Relaxed point defects in In2AlSb3 (I-4m2)

Each is one defect in a periodic cell, named by the atoms that it adds and removes. Nearby atoms may have rearranged, and its site needn't be the most stable one. Unless it was free, the lattice is the bulk crystal's, which may come from another functional.

Sn in place of one Sb atom (Al25In50Sb74Sn, charge -1), relaxed in r2SCAN+rVV10:
150
Lattice="-11.297 -11.297 -9.607 -11.297 11.297 -9.607 11.297 -11.297 -9.607" pbc="T T T"
Al -11.295 -11.295 -28.808
In -13.503 -9.039 -25.649
In -9.095 -9.037 -25.649
Sb -6.798 -13.54 -24.018
Sn -11.3 -9.042 -24.016
Sb -6.784 -9.035 -24.038
In -6.787 -15.803 -22.364
In -6.798 -11.276 -22.352
In -11.298 -11.248 -22.386
In -11.298 -6.835 -22.388
In -6.801 -6.798 -22.347
Sb -4.527 -15.81 -20.688
Sb -9.053 -11.311 -20.671
Sb -4.525 -11.297 -20.682
Sb -13.537 -6.766 -20.67
Sb -9.057 -6.765 -20.668
Sb -4.529 -6.777 -20.677
Sb -18.065 -2.266 -20.685
Sb -13.554 -2.262 -20.676
Sb -9.041 -2.261 -20.677
Sb -4.53 -2.266 -20.685
Al -4.516 -18.064 -19.22
Al 0.001 -18.071 -19.205
Al -9.025 -13.551 -19.204
Al -4.513 -13.553 -19.215
Al -13.552 -9.037 -19.227
Al -9.034 -9.037 -19.225
Al -4.516 -9.037 -19.216
Al -13.562 -4.519 -19.205
Al -9.027 -4.519 -19.205
Al -4.513 -4.518 -19.212
Al -4.518 -0.008 -19.218
Sb -2.271 -18.093 -17.76
Sb -11.294 -9.04 -17.752
Sb -6.777 -9.038 -17.752
Sb -20.321 0.017 -17.756
Sb -2.273 0.014 -17.758
Sb -6.766 -13.565 -17.739
Sb -2.258 -13.563 -17.746
Sb -2.259 -9.038 -17.749
Sb -15.822 -4.512 -17.74
Sb -11.295 -4.52 -17.745
Sb -6.769 -4.513 -17.74
Sb -2.255 -4.513 -17.748
Sb -15.815 0.002 -17.75
Sb -11.294 -0.003 -17.748
Sb -6.779 0.002 -17.747
In -6.764 -15.825 -16.063
In -2.24 -15.837 -16.078
In 2.239 -15.836 -16.078
In -6.777 -11.297 -16.074
In -2.26 -11.301 -16.074
In 2.26 -11.299 -16.074
In -11.296 -6.784 -16.073
In -6.776 -6.78 -16.073
In -2.258 -6.776 -16.075
In 2.259 -6.774 -16.076
In -15.83 -2.253 -16.064
In -11.298 -2.263 -16.067
In -6.765 -2.254 -16.064
In -2.239 -2.242 -16.076
In 2.239 -2.242 -16.079
In -15.813 2.259 -16.062
In -11.297 2.258 -16.072
In -6.783 2.26 -16.064
Sb -4.5 -15.833 -14.409
Sb -0.002 -15.82 -14.391
Sb 4.5 -15.834 -14.409
Sb -9.036 -11.296 -14.409
Sb -4.52 -11.3 -14.409
Sb 0 -11.291 -14.412
Sb 4.52 -11.299 -14.41
Sb -13.557 -6.78 -14.41
Sb -9.035 -6.778 -14.41
Sb -4.517 -6.775 -14.41
Sb 0.001 -6.783 -14.411
Sb 4.516 -6.776 -14.41
Sb -13.562 -2.257 -14.41
Sb -9.034 -2.258 -14.41
Sb 0 -2.262 -14.391
Sb -4.502 -2.246 -14.411
Sb -13.55 2.262 -14.408
Sb -9.044 2.261 -14.408
Sb -4.517 2.26 -14.431
In -4.511 -13.57 -12.756
In -0.002 -13.554 -12.757
In 4.509 -13.57 -12.757
In 4.519 -9.039 -12.75
In -4.511 -4.507 -12.755
In 0 -4.524 -12.751
In -9.039 -9.036 -12.745
In -4.523 -9.037 -12.75
In -0.001 -9.038 -12.749
In -13.557 -4.518 -12.748
In -9.038 -4.517 -12.748
In -13.559 0.002 -12.745
In -9.034 0.001 -12.746
In -4.499 0.018 -12.747
In -13.561 4.519 -12.741
In -9.033 4.52 -12.744
In -4.498 4.499 -12.743
Sb -11.296 -9.037 -11.067
Sb -6.778 -9.037 -11.068
Sb -2.26 -9.037 -11.073
Sb 2.26 -9.037 -11.072
Sb 6.775 -9.038 -11.069
Sb -11.297 -4.518 -11.071
Sb -6.769 -4.513 -11.08
Sb -2.258 -4.518 -11.067
Sb 2.259 -4.517 -11.066
Sb -11.296 0.002 -11.072
Sb -6.77 0 -11.075
Sb -2.244 -0.014 -11.064
Sb -11.295 4.517 -11.07
Sb -6.769 4.518 -11.073
Sb -11.298 9.04 -11.071
Al -6.777 -11.304 -9.611
Al -2.258 -11.297 -9.606
Al 2.264 -11.298 -9.608
Al -6.777 -6.767 -9.612
Al -2.261 -6.775 -9.605
Al 2.264 -6.774 -9.605
Al -11.295 -2.256 -9.606
Al -6.778 -2.255 -9.607
Al -2.265 -2.256 -9.598
Al -11.293 2.261 -9.604
Al -6.773 2.26 -9.609
Al -11.295 6.78 -9.608
Al -6.778 6.777 -9.606
Sb -9.025 -6.794 -8.153
Sb -4.52 -6.779 -8.141
Sb 0 -6.778 -8.141
Sb 4.521 -6.78 -8.143
Sb -9.037 -2.265 -8.139
Sb -4.525 -2.268 -8.134
Sb 0.002 -2.262 -8.138
Sb -9.033 2.26 -8.142
Sb -4.513 2.259 -8.145
Sb -9.037 6.784 -8.143
In -4.534 -4.527 -6.455
In -0.002 -4.519 -6.459
In -4.518 0 -6.467
In -0.001 0 -6.465
In -4.52 4.517 -6.466
Sb -2.265 -4.521 -4.801
Sb 2.263 -4.519 -4.802
Sb -2.26 0.001 -4.8
In -2.263 -2.261 -3.138
In 2.26 -2.259 -3.139
In -2.26 2.26 -3.135

Sn in place of one Sb atom (Al25In50Sb74Sn, charge +1), relaxed in r2SCAN+rVV10:
150
Lattice="-11.297 -11.297 -9.607 -11.297 11.297 -9.607 11.297 -11.297 -9.607" pbc="T T T"
In -9.043 -13.542 -25.682
In -13.509 -9.055 -25.688
In -9.073 -9.026 -25.693
Sb -6.788 -13.549 -24.017
Sn -11.289 -9.039 -24.02
Sb -6.786 -9.033 -24.031
In -6.782 -15.809 -22.359
In -11.316 -11.256 -22.361
In -6.8 -11.284 -22.362
In -15.802 -6.777 -22.357
In -6.795 -6.782 -22.36
In -11.293 -6.822 -22.348
Sb -4.523 -15.816 -20.681
Sb -9.055 -11.305 -20.679
Sb -4.531 -11.303 -20.685
Sb -13.551 -6.771 -20.665
Sb -9.04 -6.765 -20.663
Sb -4.527 -6.781 -20.684
Sb -18.068 -2.26 -20.683
Sb -13.555 -2.26 -20.679
Sb -9.037 -2.259 -20.678
Sb -4.53 -2.267 -20.686
Al -4.521 -13.559 -19.215
Al -0.002 -13.56 -19.209
Al -9.044 -9.038 -19.221
Al -4.525 -9.041 -19.222
Al -0.004 -9.039 -19.214
Al -18.071 -4.513 -19.215
Al -13.559 -4.511 -19.201
Al -9.033 -4.508 -19.199
Al -4.522 -4.52 -19.219
Sb -2.265 -18.091 -17.758
Sb -6.778 -13.562 -17.751
Sb -11.302 -9.043 -17.753
Sb -6.783 -9.042 -17.759
Sb -2.267 -9.048 -17.752
Sb -2.262 -4.526 -17.754
Sb -20.324 0.006 -17.762
Sb -15.813 0.002 -17.75
Sb -2.27 -0.008 -17.77
Sb -2.263 -13.572 -17.747
Sb -15.82 -4.512 -17.742
Sb -11.298 -4.516 -17.744
Sb -6.773 -4.515 -17.744
Sb -11.294 0.001 -17.747
Sb -6.779 0.001 -17.747
In -2.253 -15.839 -16.071
In 2.249 -15.831 -16.072
In -6.785 -11.301 -16.078
In -2.27 -11.311 -16.069
In 2.263 -11.3 -16.068
In -11.302 -6.784 -16.072
In -6.786 -6.784 -16.079
In -2.269 -6.787 -16.072
In 2.263 -6.774 -16.071
In -15.822 -2.253 -16.066
In -11.298 -2.257 -16.066
In -6.775 -2.257 -16.065
In -2.256 -2.259 -16.079
In -15.806 2.266 -16.083
In -11.287 2.263 -16.08
In -6.767 2.262 -16.08
Sb -4.513 -15.818 -14.413
Sb -0.002 -15.834 -14.403
Sb 4.506 -15.823 -14.411
Sb -9.039 -11.299 -14.411
Sb -4.528 -11.297 -14.411
Sb -0.002 -11.298 -14.419
Sb 4.521 -11.295 -14.41
Sb -13.561 -6.784 -14.409
Sb -9.04 -6.782 -14.41
Sb -4.527 -6.773 -14.416
Sb -0.002 -6.776 -14.42
Sb 4.519 -6.774 -14.41
Sb -13.56 -2.264 -14.408
Sb -9.038 -2.264 -14.407
Sb -4.51 -2.252 -14.411
Sb -0.002 -2.25 -14.413
Sb -13.549 2.262 -14.403
Sb -9.029 2.257 -14.402
Sb -4.496 2.262 -14.413
In -4.516 -13.557 -12.752
In 4.509 -13.559 -12.757
In -4.521 -9.032 -12.754
In 4.518 -9.033 -12.752
In -4.515 -4.513 -12.755
In -13.565 -0.004 -12.754
In -13.561 4.527 -12.753
In -9.034 4.525 -12.753
In 0.001 -13.558 -12.745
In -9.041 -9.041 -12.748
In 0.002 -9.037 -12.742
In -13.56 -4.524 -12.748
In -9.04 -4.525 -12.746
In 0.001 -4.515 -12.743
In -9.042 -0.006 -12.748
In -4.514 0.008 -12.747
Sb -11.298 -9.041 -11.067
Sb -6.776 -9.036 -11.073
Sb -2.259 -9.036 -11.075
Sb 2.263 -9.033 -11.071
Sb 6.773 -9.041 -11.068
Sb -11.3 -4.52 -11.068
Sb -6.771 -4.511 -11.078
Sb -2.258 -4.515 -11.073
Sb 2.261 -4.514 -11.072
Sb -11.304 -0.005 -11.07
Sb -6.78 -0.003 -11.07
Sb -2.262 -0.013 -11.058
Sb -11.297 4.516 -11.074
Sb -6.772 4.522 -11.074
Sb -11.3 9.031 -11.077
Al -6.77 -11.295 -9.618
Al -2.254 -11.293 -9.608
Al 2.26 -11.292 -9.608
Al 6.767 -11.304 -9.621
Al -11.294 -6.777 -9.607
Al -6.766 -6.767 -9.623
Al -2.253 -6.774 -9.61
Al 2.265 -6.772 -9.607
Al 6.778 -6.776 -9.616
Al -6.779 -2.259 -9.603
Al -2.266 -2.264 -9.592
Al 2.258 -2.257 -9.6
Al -6.78 2.263 -9.61
Al -2.266 2.26 -9.604
Al -11.295 6.778 -9.608
Sb -9.021 -6.778 -8.164
Sb -4.514 -6.772 -8.147
Sb 0.005 -6.774 -8.143
Sb 4.525 -6.775 -8.141
Sb -9.04 -2.266 -8.137
Sb -4.526 -2.268 -8.137
Sb -0.003 -2.265 -8.141
Sb -9.041 2.258 -8.143
Sb -4.527 2.258 -8.141
Sb -9.036 6.783 -8.144
In -4.529 -4.524 -6.46
In 0 -4.52 -6.461
In 4.522 -4.52 -6.462
In -4.519 -0.003 -6.466
In -0.004 -0.005 -6.464
In -4.52 4.518 -6.466
Sb -2.265 -4.517 -4.806
Sb 2.262 -4.515 -4.804
Sb -2.262 -0.002 -4.801
In -2.266 -2.261 -3.142
In 2.26 -2.258 -3.141
In -2.263 2.256 -3.138
Al 0.004 -0.006 -0.005

Sn in place of one Sb atom (Al25In50Sb74Sn, atomic moments summing to 0.5 μB), relaxed in r2SCAN+rVV10:
150
Lattice="-11.297 -11.297 -9.607 -11.297 11.297 -9.607 11.297 -11.297 -9.607" pbc="T T T"
In -9.049 -13.54 -25.682
In -13.507 -9.052 -25.676
In -9.086 -9.019 -25.679
Sb -6.79 -13.547 -24.019
Sn -11.297 -9.039 -24.015
Sb -6.793 -9.033 -24.032
In -6.783 -15.807 -22.361
In -11.315 -11.252 -22.362
In -6.797 -11.283 -22.359
In -15.797 -6.786 -22.355
In -11.283 -6.824 -22.358
In -6.794 -6.788 -22.353
Sb -4.523 -15.815 -20.684
Sb -9.051 -11.303 -20.676
Sb -4.526 -11.298 -20.684
Sb -13.543 -6.772 -20.668
Sb -9.041 -6.761 -20.657
Sb -4.526 -6.778 -20.681
Sb -18.064 -2.262 -20.682
Sb -13.552 -2.262 -20.677
Sb -9.037 -2.26 -20.677
Sb -4.529 -2.267 -20.686
Al -4.516 -18.071 -19.221
Al -9.033 -13.551 -19.205
Al -4.516 -13.555 -19.217
Al -9.036 -9.036 -19.218
Al -4.517 -9.036 -19.219
Al -18.072 -4.516 -19.214
Al -13.557 -4.516 -19.204
Al -9.027 -4.51 -19.198
Al -4.516 -4.517 -19.215
Al 0.001 -0.001 -19.211
Sb -2.264 -18.087 -17.757
Sb -6.776 -9.036 -17.753
Sb -2.258 -4.515 -17.751
Sb -20.327 0.014 -17.757
Sb -15.816 0.003 -17.75
Sb -2.276 0.001 -17.768
Sb -6.772 -13.56 -17.745
Sb -2.26 -13.562 -17.748
Sb -11.296 -9.039 -17.749
Sb -2.26 -9.038 -17.75
Sb -15.819 -4.512 -17.743
Sb -11.296 -4.515 -17.744
Sb -6.768 -4.51 -17.74
Sb -11.294 0.001 -17.748
Sb -6.78 0.005 -17.748
In -6.77 -15.818 -16.065
In -2.247 -15.832 -16.074
In 2.247 -15.829 -16.075
In -6.778 -11.296 -16.074
In -2.262 -11.301 -16.071
In 2.264 -11.296 -16.071
In -11.297 -6.78 -16.071
In -6.777 -6.778 -16.074
In -2.262 -6.775 -16.073
In 2.263 -6.771 -16.073
In -15.825 -2.253 -16.067
In -11.297 -2.257 -16.066
In -6.768 -2.252 -16.064
In -2.247 -2.248 -16.076
In -15.817 2.263 -16.073
In -11.296 2.262 -16.077
In -6.774 2.263 -16.072
Sb -4.507 -15.823 -14.411
Sb 0 -15.829 -14.399
Sb 4.504 -15.826 -14.41
Sb -9.037 -11.297 -14.409
Sb -4.521 -11.298 -14.41
Sb 0.001 -11.294 -14.415
Sb 4.522 -11.298 -14.41
Sb -13.558 -6.78 -14.41
Sb -9.036 -6.778 -14.411
Sb -4.519 -6.773 -14.411
Sb 0 -6.775 -14.415
Sb 4.519 -6.775 -14.41
Sb -13.56 -2.259 -14.411
Sb -9.034 -2.257 -14.41
Sb 0.001 -2.25 -14.401
Sb -4.505 -2.248 -14.411
Sb -13.555 2.262 -14.408
Sb -9.038 2.262 -14.407
Sb -4.505 2.261 -14.421
In -4.51 -13.563 -12.754
In 4.511 -13.565 -12.757
In -4.519 -9.035 -12.753
In 4.52 -9.038 -12.752
In -4.511 -4.509 -12.755
In -13.56 0 -12.75
In -9.034 -13.555 -12.746
In 0.002 -13.558 -12.75
In -9.038 -9.037 -12.747
In 0.003 -9.035 -12.746
In -13.557 -4.519 -12.75
In -9.036 -4.518 -12.75
In 0 -4.516 -12.744
In -9.034 0 -12.749
In -4.507 0.012 -12.748
In -13.558 4.523 -12.747
In -9.031 4.524 -12.748
Sb -11.296 -9.039 -11.069
Sb -6.774 -9.036 -11.071
Sb -2.258 -9.037 -11.074
Sb 2.263 -9.034 -11.071
Sb 6.775 -9.039 -11.071
Sb -11.296 -4.518 -11.072
Sb -6.768 -4.51 -11.081
Sb -2.258 -4.517 -11.067
Sb 2.261 -4.515 -11.068
Sb -11.297 0.001 -11.072
Sb -6.773 -0.001 -11.073
Sb -2.259 -0.016 -11.054
Sb -11.293 4.517 -11.072
Sb -6.768 4.521 -11.074
Sb -11.298 9.037 -11.074
Al -6.775 -11.297 -9.613
Al -2.256 -11.295 -9.607
Al 2.262 -11.294 -9.609
Al 6.77 -11.305 -9.619
Al -11.294 -6.774 -9.606
Al -6.768 -6.765 -9.621
Al -2.257 -6.776 -9.607
Al 2.264 -6.773 -9.605
Al -11.294 -2.257 -9.605
Al -6.778 -2.256 -9.605
Al -2.267 -2.263 -9.591
Al -11.295 2.261 -9.605
Al -6.775 2.262 -9.61
Al -2.259 2.259 -9.609
Al -11.295 6.781 -9.608
Sb -9.021 -6.779 -8.165
Sb -4.517 -6.774 -8.144
Sb 0.002 -6.774 -8.142
Sb 4.523 -6.775 -8.142
Sb -9.037 -2.262 -8.139
Sb -4.527 -2.267 -8.132
Sb -0.001 -2.263 -8.138
Sb -9.034 2.263 -8.142
Sb -4.519 2.261 -8.143
Sb -9.037 6.786 -8.144
In -4.531 -4.524 -6.456
In -0.002 -4.518 -6.458
In -4.518 0.001 -6.467
In -0.001 -0.001 -6.463
In -4.519 4.52 -6.466
Sb -2.265 -4.518 -4.802
Sb 2.263 -4.516 -4.802
Sb -2.261 0 -4.801
In -2.263 -2.26 -3.14
In -2.26 2.259 -3.139

One interstitial H atom (Al9HIn18Sb27, charge +1), loosely relaxed in r2SCAN+rVV10:
55
Lattice="13.5564 0 0 0 13.5564 0 6.7782 6.7782 9.607" pbc="T T T"
Al 0.062 0.045 0.012
Al 4.577 0.06 0.014
Al 9.107 0.058 0.016
Al 0.068 4.579 0.01
Al 4.561 4.573 0.007
Al 9.129 4.579 0.004
Sb 6.858 9.302 1.263
Sb 6.846 4.446 1.429
Sb 2.32 4.501 1.471
Sb 11.368 4.498 1.466
Sb 2.32 9.044 1.463
Sb 11.383 9.042 1.458
Sb 6.843 13.523 1.465
Sb 2.321 13.554 1.464
Sb 11.361 13.555 1.466
H 6.775 7.763 2.101
In 2.235 6.767 3.111
In 11.324 6.763 3.107
In 2.271 11.298 3.136
In 11.326 11.295 3.134
In 2.279 2.242 3.152
In 11.317 2.243 3.153
In 6.8 11.336 3.243
In 6.803 15.759 3.155
In 6.756 6.309 3.494
Sb 9.115 6.813 4.841
Sb 13.56 6.813 4.8
Sb 4.511 11.32 4.827
Sb 9.094 11.308 4.827
Sb 13.58 11.32 4.801
Sb 4.543 15.841 4.806
Sb 9.064 15.833 4.812
Sb 13.58 15.837 4.806
Sb 4.429 6.829 4.872
In 13.55 18.099 6.444
In 9.025 9.069 6.51
In 13.547 9.065 6.463
In 18.076 9.093 6.525
In 9.043 13.574 6.476
In 13.558 13.576 6.456
In 18.097 13.586 6.473
In 9.042 18.088 6.474
In 18.063 18.081 6.484
Sb 11.313 13.601 8.147
Sb 15.823 13.598 8.132
Sb 6.781 18.137 8.141
Sb 11.298 18.162 8.125
Sb 15.804 18.153 8.137
Sb 6.779 9.09 8.178
Sb 11.306 9.092 8.158
Sb 15.792 9.091 8.164
Sb 6.792 13.608 8.155
Al 11.288 15.895 9.53
Al 15.975 15.874 9.529
Al 6.854 15.877 9.594

One interstitial H atom (Al9HIn18Sb27, charge -1), loosely relaxed in r2SCAN+rVV10:
55
Lattice="13.5564 0 0 0 13.5564 0 6.7782 6.7782 9.607" pbc="T T T"
Al 0.018 0.051 0.005
Al 4.522 0.082 0.009
Al 9.048 0.054 0.003
Al 4.515 4.535 0.038
Al 0.017 4.563 0.012
Al 9.04 4.555 0.01
Al 0.139 9.079 0.04
Al 9.049 9.079 0.01
Sb 2.582 9 1.167
Sb 11.371 9.025 1.41
Sb 2.259 4.493 1.5
Sb 6.785 4.508 1.491
Sb 11.302 4.514 1.468
Sb 2.268 13.533 1.476
Sb 11.306 13.545 1.467
Sb 6.786 13.551 1.474
Sb 6.917 9.014 1.615
In 2.262 6.896 3.001
In 2.249 11.12 2.991
In 11.26 2.249 3.141
In 11.288 6.799 3.128
In 11.298 11.252 3.127
In 6.729 2.242 3.17
In 6.752 6.73 3.228
In 6.755 11.315 3.197
In 15.748 15.778 3.176
Sb 13.596 6.815 4.719
Sb 13.598 11.29 4.735
Sb 4.445 6.777 4.808
Sb 9.045 6.794 4.831
Sb 4.451 11.297 4.784
Sb 9.047 11.333 4.813
Sb 4.466 15.81 4.834
Sb 9.007 15.84 4.822
Sb 13.493 15.818 4.831
In 13.512 4.572 6.429
In 13.512 9.045 6.415
In 18.029 9.045 6.459
In 8.996 9.068 6.477
In 13.472 13.511 6.457
In 17.985 13.53 6.486
In 8.964 13.575 6.486
In 8.973 18.098 6.491
In 17.996 18.079 6.49
Sb 6.732 9.089 8.148
Sb 11.276 9.099 8.136
Sb 15.759 9.084 8.14
H 13.394 15.899 8.131
Sb 11.261 18.217 8.106
Sb 11.224 13.532 8.156
Sb 6.706 13.601 8.158
Sb 15.729 13.587 8.165
Sb 6.715 18.117 8.164
Sb 15.742 18.131 8.163
Al 12.116 15.875 9.093

One interstitial H atom (Al9HIn18Sb27, atomic moments summing to 0.4 μB), loosely relaxed in r2SCAN+rVV10:
55
Lattice="13.5564 0 0 0 13.5564 0 6.7782 6.7782 9.607" pbc="T T T"
Al 0.059 0.03 0.01
Al 4.591 0.047 0.023
Al 9.1 0.053 0.013
Al 0.048 4.559 0.005
Al 4.562 4.554 0.004
Al 9.097 4.566 0.01
Al 0.045 9.079 0.003
Sb 6.818 9.492 1.1
Sb 6.826 4.478 1.44
Sb 2.305 4.499 1.463
Sb 11.35 4.5 1.472
Sb 2.29 9.026 1.471
Sb 11.351 9.02 1.472
Sb 2.322 13.549 1.466
Sb 11.357 13.55 1.472
Sb 6.848 13.591 1.483
H 6.971 7.997 2.296
In 2.243 6.754 3.136
In 11.297 6.755 3.148
In 2.27 11.29 3.141
In 11.311 11.285 3.14
In 2.277 2.243 3.153
In 11.306 2.241 3.162
In 6.806 2.264 3.156
In 6.786 11.364 3.18
In 6.808 6.5 3.362
Sb 4.477 6.783 4.828
Sb 13.557 6.788 4.811
Sb 4.524 11.296 4.814
Sb 9.058 11.269 4.809
Sb 13.571 11.312 4.808
Sb 4.543 15.824 4.807
Sb 9.055 15.828 4.827
Sb 13.577 15.837 4.813
Sb 9.098 6.736 4.879
In 9.023 9.019 6.491
In 13.548 9.049 6.469
In 18.067 9.036 6.484
In 9.029 13.54 6.453
In 13.557 13.573 6.468
In 18.082 13.561 6.468
In 9.082 18.065 6.519
In 13.569 18.087 6.482
In 18.098 18.085 6.46
Sb 11.291 13.578 8.136
Sb 15.821 13.599 8.146
Sb 6.791 18.112 8.149
Sb 15.861 18.159 8.114
Sb 6.768 9.071 8.163
Sb 11.295 9.074 8.153
Sb 15.807 9.087 8.155
Sb 6.783 13.594 8.15
Sb 11.32 18.125 8.169
Al 11.268 15.856 9.547
Al 15.95 15.899 9.522

One interstitial S atom (Al9In18SSb27, charge -2), relaxed in r2SCAN+rVV10:
55
Lattice="13.5564 0 0 0 13.5564 0 6.7782 6.7782 9.607" pbc="T T T"
Al 0.058 0.141 0.049
Al 4.553 0.074 0.029
Al 9.051 0.123 0.042
Al 9.053 4.521 0.047
Al 4.557 4.58 0.022
Al 0.072 4.507 0.055
Al 4.57 9.113 0.068
Sb 2.175 9.062 1.304
Sb 6.965 9.057 1.31
Sb 2.31 4.522 1.509
Sb 6.807 4.521 1.503
Sb 11.337 4.521 1.511
Sb 2.299 13.576 1.505
Sb 6.807 13.57 1.504
Sb 11.33 13.583 1.506
Sb 11.326 9.028 1.793
In 2.279 6.884 3.063
In 6.77 6.877 3.073
In 2.292 11.227 3.096
In 6.736 11.218 3.104
In 2.267 2.269 3.17
In 6.734 2.266 3.171
In 11.279 2.272 3.218
In 11.303 6.713 3.302
In 11.297 11.366 3.263
Sb 4.522 6.832 4.745
Sb 8.981 6.786 4.835
Sb 13.63 6.779 4.826
Sb 8.988 11.335 4.825
Sb 13.609 11.336 4.821
Sb 4.513 11.402 4.809
Sb 4.498 15.873 4.794
Sb 8.998 15.848 4.866
Sb 13.566 15.843 4.865
In 18.05 9.094 6.399
In 9.012 9.062 6.477
In 13.544 9.057 6.467
In 13.507 13.549 6.513
In 8.996 13.559 6.514
In 8.99 18.12 6.53
In 13.532 18.123 6.523
In 18.039 18.139 6.535
In 18.034 13.653 6.603
Sb 6.734 9.106 8.142
Sb 15.819 9.103 8.142
Sb 11.285 9.103 8.152
Sb 6.812 13.478 8.223
Sb 15.705 13.503 8.214
Sb 11.259 13.628 8.179
S 18.102 15.905 8.152
Sb 11.269 18.144 8.178
Sb 6.787 18.29 8.202
Sb 15.736 18.256 8.2
Al 16.212 15.873 9.479
Al 19.995 15.881 9.477

One interstitial S atom (Al9In18SSb27), loosely relaxed in r2SCAN+rVV10:
55
Lattice="13.5564 0 0 0 13.5564 0 6.7782 6.7782 9.607" pbc="T T T"
Al 13.518 0.032 0.012
Al 4.521 0.056 0.047
Al 4.541 4.554 0.04
Al 13.561 4.551 0.056
Al 9.105 4.659 0.084
Al 4.475 9.03 0.059
Al 13.491 9.047 0.072
Al 9.133 8.748 0.295
Sb 6.773 9.045 1.447
Sb 11.241 13.511 1.442
Sb 6.808 13.561 1.449
Sb 2.279 4.507 1.496
Sb 6.815 4.513 1.485
Sb 2.22 9.019 1.502
Sb 2.231 13.521 1.47
Sb 11.34 4.527 1.573
Sb 11.422 8.804 1.761
In 2.242 2.231 3.144
In 6.897 6.799 3.105
In 11.258 11.248 3.138
In 6.806 11.293 3.131
In 11.235 15.743 3.125
In 6.776 2.243 3.165
In 2.291 6.765 3.17
In 2.251 11.278 3.18
In 11.504 6.623 3.464
Sb 4.637 6.942 4.694
Sb 9.028 11.274 4.835
Sb 13.529 11.277 4.812
Sb 4.542 11.358 4.793
Sb 13.514 15.699 4.771
Sb 4.496 15.841 4.804
Sb 9.018 15.821 4.849
Sb 9.077 6.73 4.874
Sb 13.762 6.693 5.069
In 4.51 4.665 6.263
In 8.984 9.009 6.5
In 13.534 9.081 6.542
In 18.046 9.104 6.473
In 8.969 13.54 6.482
In 13.487 13.494 6.51
In 18.062 13.59 6.49
In 13.258 17.841 6.51
In 8.852 18.049 6.558
Sb 15.656 18.707 7.643
Sb 15.788 13.583 8.137
Sb 6.729 9.083 8.182
Sb 11.251 9.077 8.181
Sb 15.815 9.287 8.174
Sb 6.739 13.584 8.195
Sb 11.23 13.577 8.176
Sb 6.576 18.086 8.19
Sb 11.114 18.094 8.259
S 16.836 17.431 9.411
Al 15.794 7.024 9.544

One interstitial S atom (Al9In18SSb27, charge -1, atomic moments summing to 0.6 μB), loosely relaxed in r2SCAN+rVV10:
55
Lattice="13.5564 0 0 0 13.5564 0 6.7782 6.7782 9.607" pbc="T T T"
Al 4.566 0.082 0.029
Al 9.063 0.104 0.041
Al 4.543 4.58 0.03
Al 0.074 0.159 0.054
Al 9.03 4.505 0.062
Al 13.597 4.53 0.078
Al 4.574 9.108 0.05
Sb 6.95 9.043 1.326
Sb 2.198 9.067 1.323
Sb 2.3 4.52 1.515
Sb 6.785 4.503 1.52
Sb 11.315 4.509 1.519
Sb 2.318 13.588 1.513
Sb 6.815 13.564 1.504
Sb 11.343 13.578 1.491
Sb 11.35 9.012 1.73
In 2.249 6.874 3.067
In 6.791 6.852 3.081
In 2.285 11.243 3.101
In 6.753 11.22 3.1
In 2.257 2.274 3.197
In 11.286 11.356 3.228
In 6.725 15.805 3.198
In 11.273 15.808 3.21
In 11.315 6.701 3.286
Sb 4.516 6.867 4.722
Sb 9.003 6.812 4.831
Sb 13.62 6.794 4.844
Sb 8.994 11.338 4.821
Sb 13.592 11.326 4.802
Sb 4.521 11.363 4.794
Sb 9.002 15.849 4.862
Sb 13.551 15.829 4.863
Sb 4.495 15.863 4.858
In 18.049 9.089 6.431
In 18.077 4.653 6.496
In 9.015 9.078 6.485
In 13.535 9.074 6.478
In 13.479 13.531 6.503
In 8.975 13.566 6.511
In 9.037 18.126 6.502
In 13.537 18.105 6.504
In 17.999 13.581 6.588
Sb 15.81 9.092 8.149
Sb 6.743 9.132 8.15
Sb 11.281 9.111 8.16
Sb 6.778 13.528 8.231
Sb 15.682 13.483 8.208
Sb 11.239 13.622 8.182
S 18.093 15.906 8.192
Sb 11.291 18.151 8.184
Sb 15.772 18.23 8.176
Sb 6.822 18.321 8.169
Al 16.148 15.842 9.476
Al 20.095 15.959 9.482

One interstitial Cu atom (Al9CuIn18Sb27, charge -1), loosely relaxed in r2SCAN+rVV10:
55
Lattice="13.5564 0 0 0 13.5564 0 6.7782 6.7782 9.607" pbc="T T T"
Al 0.005 0.008 0.007
Al 4.533 4.568 0.019
Al 13.564 4.55 0.02
Al 13.547 9.049 0.016
Al 9.042 13.54 0.023
Al 8.96 9.156 0.083
Cu 9.862 11.31 1.132
Sb 6.716 13.642 1.354
Sb 2.271 4.505 1.473
Sb 6.795 4.502 1.473
Sb 11.288 4.495 1.478
Sb 6.657 8.916 1.451
Sb 2.243 9.03 1.473
Sb 11.32 9.034 1.505
Sb 2.262 13.515 1.453
Sb 11.35 13.509 1.514
In 7.699 11.29 2.509
In 2.218 2.225 3.128
In 6.679 2.234 3.141
In 6.679 6.72 3.184
In 11.203 6.747 3.174
In 2.232 6.762 3.152
In 2.548 11.277 3.168
In 11.206 15.799 3.183
In 11.48 11.248 3.359
Sb 5.018 11.285 4.511
Sb 8.955 6.787 4.841
Sb 13.499 6.816 4.786
Sb 4.447 15.744 4.829
Sb 8.938 15.775 4.822
Sb 13.507 15.775 4.795
Sb 4.453 6.795 4.866
Sb 9.141 11.261 4.919
Sb 13.833 11.293 4.855
In 13.411 4.521 6.389
In 4.516 9.205 6.352
In 17.996 13.344 6.371
In 17.977 18.031 6.447
In 13.592 9.04 6.517
In 8.969 13.528 6.522
In 13.566 13.54 6.518
In 8.936 18.051 6.465
In 8.979 9.019 6.554
Sb 11.277 9.105 8.136
Sb 15.879 9.063 8.142
Sb 11.265 13.588 8.138
Sb 11.205 18.114 8.138
Sb 15.692 18.106 8.065
Sb 6.693 9.058 8.178
Sb 6.678 13.572 8.151
Sb 15.829 13.637 8.188
Sb 6.676 18.083 8.153
Al 11.25 6.854 9.56
Al 15.82 11.337 9.582
Al 11.236 15.837 9.587
